Relaxed structures from a DFT study of an adlayer of iPr-amd on Al-terminated θ-CuAl2(001)

They can include metastable forms and reference structures, such as a clean host or a free molecule. Learned potentials proposed many of the starting structures, and made any amorphous part.

A slab (Al80C24Cu30H51N6), relaxed in rev-vdW-DF2 with the first 60 atoms held:
191
Lattice="13.5152 0 0 0 13.5152 0 0 0 27.5" pbc="T T F"
Al 2.275 0.068 6
Al 5.474 0.428 6
Al 13.447 2.275 6
Al 3.131 2.635 6
Al 7.681 2.771 6
Al 10.88 3.131 6
Al 5.338 4.978 6
Al 8.537 5.338 6
Al 13.087 5.474 6
Al 2.771 5.834 6
Al 10.744 7.681 6
Al 0.428 8.041 6
Al 4.978 8.177 6
Al 8.177 8.537 6
Al 2.635 10.384 6
Al 5.834 10.744 6
Al 10.384 10.88 6
Al 0.068 11.24 6
Al 8.041 13.087 6
Al 11.24 13.447 6
Cu 0 0 7.218
Cu 9.461 1.352 7.218
Cu 5.406 2.703 7.218
Cu 1.352 4.055 7.218
Cu 10.812 5.406 7.218
Cu 6.758 6.758 7.218
Cu 2.703 8.109 7.218
Cu 12.164 9.461 7.218
Cu 8.109 10.812 7.218
Cu 4.055 12.164 7.218
Al 3.987 0.924 8.435
Al 7.186 1.284 8.435
Al 11.736 1.419 8.435
Al 1.419 1.779 8.435
Al 9.393 3.627 8.435
Al 12.591 3.987 8.435
Al 3.627 4.122 8.435
Al 6.826 4.482 8.435
Al 1.284 6.33 8.435
Al 4.482 6.69 8.435
Al 9.033 6.826 8.435
Al 12.232 7.186 8.435
Al 6.69 9.033 8.435
Al 9.889 9.393 8.435
Al 0.924 9.529 8.435
Al 4.122 9.889 8.435
Al 12.096 11.736 8.435
Al 1.779 12.096 8.435
Al 6.33 12.232 8.435
Al 9.529 12.591 8.435
Cu 0 0 9.653
Cu 9.461 1.352 9.653
Cu 5.406 2.703 9.653
Cu 1.352 4.055 9.653
Cu 10.812 5.406 9.653
Cu 6.758 6.758 9.653
Cu 2.703 8.109 9.653
Cu 12.164 9.461 9.653
Cu 8.109 10.812 9.653
Cu 4.055 12.164 9.653
Al 2.276 0.056 10.847
Al 5.498 0.44 10.753
Al 13.414 2.307 10.759
Al 3.135 2.612 10.773
Al 10.879 3.151 10.775
Al 8.501 5.286 10.791
Al 13.059 5.483 10.827
Al 2.753 5.831 10.819
Al 10.694 7.697 10.801
Al 0.399 8.013 10.788
Al 4.965 8.208 10.78
Al 2.643 10.409 10.847
Al 5.802 10.756 10.824
Al 10.408 10.931 10.76
Al 0.109 11.244 10.765
Al 8.023 13.123 10.786
Al 7.686 2.745 10.865
Al 5.329 4.97 10.853
Al 8.117 8.547 10.851
Al 11.275 13.489 10.881
Cu 5.458 2.725 12.134
Cu 10.799 5.468 12.099
Cu 2.688 8.184 12.15
Cu 12.123 9.428 12.11
Cu 8.024 10.857 12.141
Cu 4.048 12.178 12.129
Cu 0.033 0.047 12.173
Cu 9.466 1.343 12.172
Cu 1.242 4.101 12.166
Cu 6.691 6.73 12.171
Al 1.567 1.822 12.969
Al 11.872 1.846 12.998
Al 9.355 3.686 13.01
Al 1.115 6.453 12.999
Al 4.357 6.601 13.01
Al 8.976 6.856 13.048
Al 6.322 9.141 13.027
Al 9.783 9.363 12.979
Al 0.897 9.707 12.971
Al 9.673 12.516 12.979
Al 6.4 12.591 12.976
Al 4.051 0.955 13.07
Al 3.566 4.087 13.085
Al 12.17 11.724 13.102
Al 6.792 4.459 13.333
Al 12.05 7.265 13.334
Al 1.831 12.212 13.356
Al 7.265 1.605 13.532
Al 12.555 4.484 13.537
Al 3.799 10.1 13.472
H 6.178 6.264 15.04
H 11.546 9.225 14.964
H 1.155 0.583 15.053
H 8.432 12.875 15.167
N 6.633 4.291 15.283
N 11.815 7.228 15.271
N 2.138 12.333 15.293
H 4.33 8.547 15.389
N 3.428 10.384 15.386
N 7.271 2.034 15.48
H 12.791 2.962 15.537
N 12.276 4.938 15.454
H 9.603 0.643 15.606
C 6.327 5.6 15.912
C 11.627 8.584 15.863
H 0.227 9.06 15.889
H 6.003 13.091 15.853
C 1.496 13.512 15.929
C 8.752 0.049 15.968
C 6.911 3.215 16.029
H 8.422 6.133 16.002
C 11.91 6.11 16.008
C 2.836 11.429 15.996
H 13.037 12.615 16.004
H 10.408 3.077 16.052
H 9.474 8.378 16.137
H 3.431 0.949 16.196
H 4.291 6.323 16.219
H 2.263 7.928 16.234
C 3.982 9.25 16.174
C 12.466 3.717 16.282
H 5.989 10.058 16.287
C 7.599 0.934 16.436
H 2.051 1.97 16.614
C 7.528 6.218 16.64
C 10.329 8.856 16.637
C 12.881 9.1 16.574
H 10.148 9.943 16.627
C 2.442 0.945 16.679
H 1.034 4.111 16.716
H 4.503 4.641 16.679
C 4.992 5.625 16.694
C 0.193 13.182 16.668
C 6.367 0.081 16.763
H 7.346 7.29 16.814
H 9.094 12.939 16.809
H 13.196 0.604 16.939
C 11.168 3.124 16.851
C 2.898 8.479 16.945
H 12.731 10.153 16.863
C 5.262 9.573 16.958
H 5.543 0.692 17.16
H 11.354 2.095 17.197
C 0.124 3.819 17.265
H 5.708 8.633 17.317
H 7.959 1.39 17.368
C 6.849 3.323 17.545
C 11.512 6.188 17.468
H 10.417 6.276 17.527
H 13.142 8.533 17.481
H 2.236 9.123 17.538
C 3.006 11.634 17.487
H 6.623 12.825 17.508
H 7.749 5.752 17.611
H 3.356 7.75 17.63
H 0.335 12.6 17.591
H 2.566 0.701 17.744
H 0.302 2.839 17.731
H 10.743 3.688 17.692
H 5.123 5.936 17.744
H 10.356 8.536 17.687
H 3.882 12.279 17.657
H 5.114 10.22 17.831
H 6.359 4.236 17.87
H 2.138 12.123 17.932
H 6.299 2.481 17.983
H 7.865 3.317 17.972
H 11.807 5.315 18.043
H 11.94 7.072 17.95
H 3.177 10.702 18.024
H 13.496 4.545 18.075

A slab (Al80C24Cu30H51N6), relaxed in rev-vdW-DF2 with the first 60 atoms held:
191
Lattice="13.5152 0 0 0 13.5152 0 0 0 27.5" pbc="T T F"
Al 2.275 0.068 6
Al 5.474 0.428 6
Al 13.447 2.275 6
Al 3.131 2.635 6
Al 7.681 2.771 6
Al 10.88 3.131 6
Al 5.338 4.978 6
Al 8.537 5.338 6
Al 13.087 5.474 6
Al 2.771 5.834 6
Al 10.744 7.681 6
Al 0.428 8.041 6
Al 4.978 8.177 6
Al 8.177 8.537 6
Al 2.635 10.384 6
Al 5.834 10.744 6
Al 10.384 10.88 6
Al 0.068 11.24 6
Al 8.041 13.087 6
Al 11.24 13.447 6
Cu 0 0 7.218
Cu 9.461 1.352 7.218
Cu 5.406 2.703 7.218
Cu 1.352 4.055 7.218
Cu 10.812 5.406 7.218
Cu 6.758 6.758 7.218
Cu 2.703 8.109 7.218
Cu 12.164 9.461 7.218
Cu 8.109 10.812 7.218
Cu 4.055 12.164 7.218
Al 3.987 0.924 8.435
Al 7.186 1.284 8.435
Al 11.736 1.419 8.435
Al 1.419 1.779 8.435
Al 9.393 3.627 8.435
Al 12.591 3.987 8.435
Al 3.627 4.122 8.435
Al 6.826 4.482 8.435
Al 1.284 6.33 8.435
Al 4.482 6.69 8.435
Al 9.033 6.826 8.435
Al 12.232 7.186 8.435
Al 6.69 9.033 8.435
Al 9.889 9.393 8.435
Al 0.924 9.529 8.435
Al 4.122 9.889 8.435
Al 12.096 11.736 8.435
Al 1.779 12.096 8.435
Al 6.33 12.232 8.435
Al 9.529 12.591 8.435
Cu 0 0 9.653
Cu 9.461 1.352 9.653
Cu 5.406 2.703 9.653
Cu 1.352 4.055 9.653
Cu 10.812 5.406 9.653
Cu 6.758 6.758 9.653
Cu 2.703 8.109 9.653
Cu 12.164 9.461 9.653
Cu 8.109 10.812 9.653
Cu 4.055 12.164 9.653
Al 2.27 0.131 10.769
Al 3.137 2.671 10.845
Al 10.938 3.125 10.755
Al 5.326 4.984 10.802
Al 8.533 5.289 10.789
Al 13.109 5.461 10.837
Al 2.808 5.839 10.775
Al 10.704 7.69 10.791
Al 0.434 8.021 10.765
Al 4.969 8.183 10.83
Al 8.163 8.53 10.806
Al 2.622 10.403 10.83
Al 5.802 10.722 10.769
Al 10.374 10.939 10.778
Al 0.048 11.268 10.839
Al 8.014 13.105 10.831
Al 11.228 13.466 10.796
Al 5.462 0.446 10.87
Al 13.481 2.302 10.86
Al 7.664 2.729 10.867
Cu 9.436 1.331 12.123
Cu 1.374 4.08 12.139
Cu 10.879 5.419 12.139
Cu 6.698 6.766 12.146
Cu 2.728 8.168 12.099
Cu 12.12 9.53 12.119
Cu 8.123 10.847 12.105
Cu 13.491 0.084 12.168
Cu 5.409 2.675 12.223
Cu 4.001 12.173 12.158
Al 12.39 7.237 12.944
Al 3.602 1.05 13.049
Al 11.724 1.645 12.991
Al 3.73 4.437 13.038
Al 6.964 4.464 13.01
Al 6.553 9.138 12.956
Al 9.831 9.299 13.01
Al 11.794 11.88 13.005
Al 1.684 12.06 13.009
Al 6.308 12.316 12.982
Al 9.47 3.628 13.079
Al 1.372 6.379 13.074
Al 9.014 6.809 13.073
Al 0.887 9.55 13.056
Al 3.996 9.93 13.347
Al 7.264 1.301 13.38
Al 12.678 4.162 13.371
Al 4.482 7.046 13.435
Al 9.253 12.715 13.41
Al 1.084 2.033 13.522
H 12.214 6.206 15.049
H 9.504 10.847 15.024
H 5.675 5.755 15.177
H 3.007 11.571 15.153
N 7.533 1.197 15.337
H 6.532 2.977 15.251
N 12.953 4.328 15.309
N 4.696 7.544 15.327
N 3.854 9.72 15.294
N 8.739 12.716 15.306
H 1.473 0.451 15.428
N 0.607 2.306 15.426
H 12.609 0.09 15.608
H 7.191 10.52 15.821
H 10.352 4.918 15.852
C 12.413 5.565 15.932
C 9.165 11.424 15.912
C 8.052 0.136 15.981
C 13.513 3.346 16.028
C 5.417 6.439 16.013
H 7.28 7.547 15.951
C 4.371 8.678 15.967
C 3.346 10.926 15.99
H 5.3 11.854 16.036
H 4.957 1.26 16.062
C 6.853 2.297 16.066
H 1.285 10.283 16.131
C 0.934 1.064 16.18
H 0.868 6.434 16.218
H 11.213 12.03 16.236
H 8.558 3.609 16.252
H 3.725 5.119 16.301
C 13.191 0.266 16.526
C 8.056 10.551 16.503
C 11.03 5.403 16.571
C 6.779 6.821 16.61
H 8.441 9.523 16.595
C 5.54 1.896 16.747
H 7.42 5.929 16.651
C 13.418 6.385 16.749
C 4.415 11.777 16.687
H 10.616 6.4 16.797
H 13.041 7.416 16.842
C 2.074 10.659 16.803
C 10.42 11.509 16.785
H 4.03 12.795 16.829
H 4.942 2.798 16.94
C 7.814 3.138 16.913
C 4.499 5.606 16.917
H 10.774 10.488 17.004
H 13.458 12.803 16.952
H 2.719 1.926 17.085
H 12.534 0.777 17.247
C 1.929 1.205 17.341
H 1.717 11.595 17.256
H 7.261 3.936 17.431
H 5.082 4.824 17.424
C 4.694 8.83 17.439
H 2.408 0.232 17.517
C 13.468 3.414 17.54
H 11.019 4.815 17.5
H 5.685 9.3 17.538
H 7.717 10.869 17.498
C 7.793 13.449 17.458
H 6.728 7.241 17.624
H 2.201 9.927 17.612
H 6.848 12.9 17.591
H 5.661 1.365 17.7
H 8.363 2.568 17.674
H 3.986 6.194 17.69
H 4.731 11.4 17.669
H 10.268 12.023 17.745
H 0.083 6.003 17.763
H 0.94 3.698 17.933
H 12.74 4.143 17.89
H 8.589 12.871 17.929
H 7.696 0.878 17.995
H 13.202 2.447 17.974
H 4.726 7.875 17.961
H 3.976 9.47 17.951
H 1.47 1.508 18.289

A slab (Al80C32Cu30H68N8), relaxed in rev-vdW-DF2 with the first 60 atoms held:
218
Lattice="13.5152 0 0 0 13.5152 0 0 0 27.5" pbc="T T F"
Al 2.275 0.068 6
Al 5.474 0.428 6
Al 13.447 2.275 6
Al 3.131 2.635 6
Al 7.681 2.771 6
Al 10.88 3.131 6
Al 5.338 4.978 6
Al 8.537 5.338 6
Al 13.087 5.474 6
Al 2.771 5.834 6
Al 10.744 7.681 6
Al 0.428 8.041 6
Al 4.978 8.177 6
Al 8.177 8.537 6
Al 2.635 10.384 6
Al 5.834 10.744 6
Al 10.384 10.88 6
Al 0.068 11.24 6
Al 8.041 13.087 6
Al 11.24 13.447 6
Cu 0 0 7.218
Cu 9.461 1.352 7.218
Cu 5.406 2.703 7.218
Cu 1.352 4.055 7.218
Cu 10.812 5.406 7.218
Cu 6.758 6.758 7.218
Cu 2.703 8.109 7.218
Cu 12.164 9.461 7.218
Cu 8.109 10.812 7.218
Cu 4.055 12.164 7.218
Al 3.987 0.924 8.435
Al 7.186 1.284 8.435
Al 11.736 1.419 8.435
Al 1.419 1.779 8.435
Al 9.393 3.627 8.435
Al 12.591 3.987 8.435
Al 3.627 4.122 8.435
Al 6.826 4.482 8.435
Al 1.284 6.33 8.435
Al 4.482 6.69 8.435
Al 9.033 6.826 8.435
Al 12.232 7.186 8.435
Al 6.69 9.033 8.435
Al 9.889 9.393 8.435
Al 0.924 9.529 8.435
Al 4.122 9.889 8.435
Al 12.096 11.736 8.435
Al 1.779 12.096 8.435
Al 6.33 12.232 8.435
Al 9.529 12.591 8.435
Cu 0 0 9.653
Cu 9.461 1.352 9.653
Cu 5.406 2.703 9.653
Cu 1.352 4.055 9.653
Cu 10.812 5.406 9.653
Cu 6.758 6.758 9.653
Cu 2.703 8.109 9.653
Cu 12.164 9.461 9.653
Cu 8.109 10.812 9.653
Cu 4.055 12.164 9.653
Al 3.147 2.618 10.732
Al 7.702 2.844 10.739
Al 13.121 5.502 10.747
Al 0.445 8.032 10.707
Al 8.19 8.503 10.744
Al 7.937 13.115 10.74
Al 11.226 13.428 10.737
Al 2.294 0.049 10.769
Al 13.426 2.285 10.817
Al 10.874 3.165 10.809
Al 5.323 4.988 10.822
Al 2.779 5.831 10.823
Al 10.734 7.68 10.798
Al 4.999 8.129 10.841
Al 5.83 10.727 10.818
Al 10.373 10.868 10.835
Al 5.404 0.404 10.88
Al 8.569 5.381 10.866
Al 2.596 10.374 10.893
Al 0.123 11.221 10.878
Cu 0.051 0.031 12.104
Cu 9.444 1.482 12.104
Cu 1.358 4.072 12.143
Cu 10.847 5.462 12.143
Cu 2.743 8.057 12.136
Cu 8.097 10.842 12.127
Cu 5.358 2.652 12.154
Cu 6.75 6.688 12.217
Cu 12.156 9.479 12.159
Cu 3.99 12.117 12.217
Al 7.174 1.201 12.926
Al 1.835 1.744 12.915
Al 12.582 7.101 12.881
Al 11.723 1.425 12.998
Al 12.588 3.911 12.99
Al 3.684 4.235 12.964
Al 7.026 4.338 12.954
Al 9.736 9.05 12.951
Al 4.31 9.791 12.965
Al 11.952 11.849 12.951
Al 9.508 12.693 12.972
Al 6.779 8.973 13.07
Al 0.896 9.223 13.172
Al 6.309 12.17 13.276
Al 9.609 3.679 13.367
Al 4.471 6.777 13.407
Al 4.322 0.686 13.537
Al 1.598 6.249 13.484
Al 1.798 12.547 13.5
Al 9.044 6.486 13.573
N 1.293 10.082 14.811
H 7.965 11.042 14.871
H 13.428 1.594 15.072
H 9.593 1.766 15.083
H 12.276 9.676 15.175
H 3.79 11.28 15.192
N 6.432 12.332 15.24
N 9.799 3.787 15.308
H 12.463 5.848 15.283
H 2.932 8.891 15.253
N 0.733 12.25 15.344
H 0.309 3.828 15.421
N 1.972 6.123 15.442
N 4.242 6.727 15.398
H 6.131 7.489 15.404
H 10.861 8.3 15.386
C 0.387 10.984 15.357
N 4.754 0.423 15.465
H 5.246 3.008 15.541
H 5.977 4.88 15.453
N 9.428 6.091 15.549
H 3.184 1.707 15.579
H 12.373 13.126 15.738
H 8.978 13.162 15.723
H 1.471 1.105 15.764
H 7.459 2.583 15.824
H 13.156 7.411 15.781
C 2.381 9.699 15.765
C 7.552 11.523 15.78
C 0.391 1.101 15.934
H 8.423 7.828 15.877
C 12.619 10.43 15.896
C 9.611 2.455 15.95
C 3.173 6.247 16.043
H 11.826 11.176 16.029
C 5.7 13.152 16.006
C 9.816 4.908 16.05
C 13.045 6.357 16.069
C 5.532 6.887 16.115
H 6.346 9.783 16.077
C 3.349 10.832 16.096
C 13.413 13.195 16.124
H 7.35 5.686 16.183
C 3.997 1.418 16.273
C 6.271 5.552 16.269
C 0.873 5.7 16.348
H 9.631 11.626 16.32
C 0.711 4.186 16.384
C 9.239 7.302 16.412
C 10.428 8.251 16.394
C 8.751 12.289 16.354
H 11.698 2.218 16.517
C 4.789 2.694 16.49
H 1.663 3.662 16.549
C 8.225 2.377 16.585
C 7.085 10.366 16.644
H 10.104 9.266 16.676
H 4.172 10.453 16.721
H 2.836 11.628 16.652
H 10.675 0.804 16.826
H 0.184 1.697 16.83
H 4.113 3.492 16.822
C 10.709 1.903 16.867
H 1.09 8.351 16.923
H 7.942 9.717 16.867
H 12.79 9.909 16.853
H 8.046 1.376 16.999
H 12.462 6.309 16.997
H 11.207 7.943 17.104
C 1.824 9.149 17.086
H 5.582 2.587 17.246
H 0.006 3.895 17.18
H 6.066 5.043 17.224
H 4.704 8.499 17.33
H 8.102 3.108 17.402
H 1.129 6.049 17.357
C 5.467 7.714 17.41
H 8.639 12.629 17.394
H 11.201 4.121 17.472
C 10.348 4.803 17.466
C 3.306 5.802 17.495
C 5.913 13.175 17.505
H 2.888 13.468 17.47
C 3.3 0.966 17.564
H 6.424 8.207 17.574
H 6.631 10.667 17.6
C 13.421 12.85 17.622
H 2.696 4.919 17.704
H 4.333 5.537 17.729
H 2.646 8.747 17.696
H 1.353 9.951 17.677
H 2.46 1.649 17.76
H 10.702 5.766 17.827
H 13.063 11.837 17.841
H 6.849 12.705 17.794
H 5.917 0.683 17.893
H 10.586 2.192 17.921
C 8.764 7.157 17.876
H 8.048 6.342 18.036
H 5.099 12.627 18
H 0.92 12.95 18.034
H 12.77 0.043 18.157
H 9.601 4.422 18.178
H 2.992 6.593 18.192
H 8.27 8.096 18.159
H 5.263 7.119 18.308
H 3.951 0.999 18.445
H 9.593 7.036 18.583

A slab (Al80C32Cu30H68N8), relaxed in rev-vdW-DF2 with the first 60 atoms held:
218
Lattice="13.5152 0 0 0 13.5152 0 0 0 27.5" pbc="T T F"
Al 2.275 0.068 6
Al 5.474 0.428 6
Al 13.447 2.275 6
Al 3.131 2.635 6
Al 7.681 2.771 6
Al 10.88 3.131 6
Al 5.338 4.978 6
Al 8.537 5.338 6
Al 13.087 5.474 6
Al 2.771 5.834 6
Al 10.744 7.681 6
Al 0.428 8.041 6
Al 4.978 8.177 6
Al 8.177 8.537 6
Al 2.635 10.384 6
Al 5.834 10.744 6
Al 10.384 10.88 6
Al 0.068 11.24 6
Al 8.041 13.087 6
Al 11.24 13.447 6
Cu 0 0 7.218
Cu 9.461 1.352 7.218
Cu 5.406 2.703 7.218
Cu 1.352 4.055 7.218
Cu 10.812 5.406 7.218
Cu 6.758 6.758 7.218
Cu 2.703 8.109 7.218
Cu 12.164 9.461 7.218
Cu 8.109 10.812 7.218
Cu 4.055 12.164 7.218
Al 3.987 0.924 8.435
Al 7.186 1.284 8.435
Al 11.736 1.419 8.435
Al 1.419 1.779 8.435
Al 9.393 3.627 8.435
Al 12.591 3.987 8.435
Al 3.627 4.122 8.435
Al 6.826 4.482 8.435
Al 1.284 6.33 8.435
Al 4.482 6.69 8.435
Al 9.033 6.826 8.435
Al 12.232 7.186 8.435
Al 6.69 9.033 8.435
Al 9.889 9.393 8.435
Al 0.924 9.529 8.435
Al 4.122 9.889 8.435
Al 12.096 11.736 8.435
Al 1.779 12.096 8.435
Al 6.33 12.232 8.435
Al 9.529 12.591 8.435
Cu 0 0 9.653
Cu 9.461 1.352 9.653
Cu 5.406 2.703 9.653
Cu 1.352 4.055 9.653
Cu 10.812 5.406 9.653
Cu 6.758 6.758 9.653
Cu 2.703 8.109 9.653
Cu 12.164 9.461 9.653
Cu 8.109 10.812 9.653
Cu 4.055 12.164 9.653
Al 3.148 2.62 10.733
Al 7.703 2.846 10.738
Al 13.121 5.503 10.747
Al 0.446 8.034 10.708
Al 8.191 8.503 10.744
Al 7.938 13.117 10.741
Al 11.227 13.431 10.738
Al 2.294 0.05 10.769
Al 13.426 2.286 10.817
Al 10.875 3.167 10.81
Al 5.325 4.99 10.822
Al 2.78 5.833 10.823
Al 10.735 7.681 10.8
Al 5 8.131 10.84
Al 5.832 10.729 10.817
Al 10.375 10.87 10.834
Al 5.405 0.406 10.88
Al 8.57 5.383 10.868
Al 2.598 10.376 10.893
Al 0.124 11.222 10.877
Cu 0.053 0.034 12.105
Cu 9.446 1.486 12.105
Cu 1.359 4.076 12.143
Cu 10.85 5.465 12.143
Cu 2.745 8.06 12.136
Cu 8.099 10.846 12.126
Cu 5.359 2.656 12.153
Cu 6.753 6.691 12.216
Cu 12.159 9.481 12.16
Cu 3.993 12.121 12.217
Al 7.177 1.207 12.926
Al 1.835 1.748 12.914
Al 12.588 7.103 12.882
Al 9.738 9.057 12.949
Al 11.725 1.429 12.999
Al 12.59 3.914 12.992
Al 3.686 4.24 12.964
Al 7.029 4.341 12.954
Al 4.315 9.794 12.964
Al 11.954 11.851 12.952
Al 9.511 12.697 12.971
Al 6.783 8.976 13.071
Al 0.901 9.234 13.171
Al 6.312 12.176 13.275
Al 9.612 3.685 13.37
Al 4.477 6.782 13.407
Al 4.323 0.692 13.535
Al 1.605 6.254 13.486
Al 1.804 12.556 13.501
Al 9.048 6.494 13.572
N 1.301 10.095 14.809
H 7.974 11.059 14.87
H 13.44 1.607 15.071
H 9.601 1.779 15.092
H 12.285 9.69 15.18
H 3.799 11.295 15.186
N 6.439 12.346 15.239
N 9.806 3.8 15.311
H 12.471 5.868 15.292
H 2.942 8.905 15.25
N 0.742 12.264 15.344
H 0.315 3.845 15.424
N 1.982 6.135 15.444
N 4.252 6.736 15.398
H 6.141 7.5 15.402
H 10.871 8.312 15.377
C 0.396 10.998 15.358
N 4.761 0.436 15.463
H 5.259 3.019 15.533
H 5.993 4.892 15.455
N 9.436 6.105 15.547
H 3.193 1.722 15.576
H 12.384 13.14 15.739
H 8.979 13.187 15.723
H 1.482 1.118 15.763
H 7.469 2.593 15.838
H 13.171 7.429 15.782
C 2.391 9.714 15.763
C 7.562 11.54 15.778
C 0.402 1.115 15.933
H 8.431 7.842 15.873
C 12.63 10.444 15.9
C 9.621 2.47 15.957
C 3.183 6.259 16.045
H 11.837 11.191 16.035
C 5.709 13.167 16.005
C 9.825 4.923 16.05
C 13.057 6.377 16.074
C 5.543 6.899 16.114
H 6.362 9.797 16.078
C 3.36 10.847 16.09
C 13.424 13.209 16.124
H 7.362 5.701 16.191
C 4.006 1.434 16.269
C 6.282 5.566 16.273
H 9.643 11.651 16.309
C 0.716 4.202 16.388
C 0.882 5.715 16.352
C 9.248 7.318 16.408
C 10.437 8.268 16.385
C 8.76 12.309 16.35
H 11.711 2.235 16.517
C 4.799 2.711 16.482
C 8.238 2.393 16.597
H 1.667 3.676 16.554
C 7.098 10.384 16.645
H 2.847 11.644 16.648
H 10.113 9.284 16.661
H 4.184 10.469 16.715
H 10.69 0.821 16.833
H 0.196 1.712 16.828
H 4.123 3.511 16.807
C 10.723 1.92 16.872
H 1.104 8.366 16.924
H 7.957 9.738 16.87
H 12.803 9.923 16.857
H 8.063 1.394 17.019
H 12.476 6.335 17.004
H 11.216 7.964 17.097
C 1.837 9.164 17.085
H 5.589 2.607 17.241
H 0.01 3.913 17.183
H 6.075 5.057 17.227
H 4.718 8.517 17.323
H 8.117 3.129 17.409
H 1.141 6.063 17.36
C 5.478 7.73 17.406
H 8.651 12.644 17.393
H 11.214 4.14 17.471
C 10.361 4.822 17.465
C 3.317 5.816 17.498
C 5.924 13.195 17.502
H 2.901 13.487 17.474
C 3.311 0.986 17.563
H 6.437 8.22 17.57
H 6.642 10.686 17.599
C 13.434 12.865 17.623
H 2.708 4.933 17.708
H 4.344 5.553 17.732
H 2.66 8.764 17.693
H 1.367 9.967 17.676
H 2.471 1.668 17.759
H 10.715 5.785 17.823
H 13.077 11.853 17.843
H 6.861 12.725 17.791
H 5.929 0.704 17.887
H 10.604 2.212 17.925
C 8.777 7.176 17.873
H 8.062 6.361 18.037
H 5.111 12.648 18.001
H 0.934 12.967 18.033
H 12.783 0.059 18.158
H 9.615 4.443 18.18
H 3.002 6.608 18.194
H 8.283 8.115 18.155
H 5.27 7.139 18.306
H 3.965 1.024 18.443
H 9.608 7.057 18.579
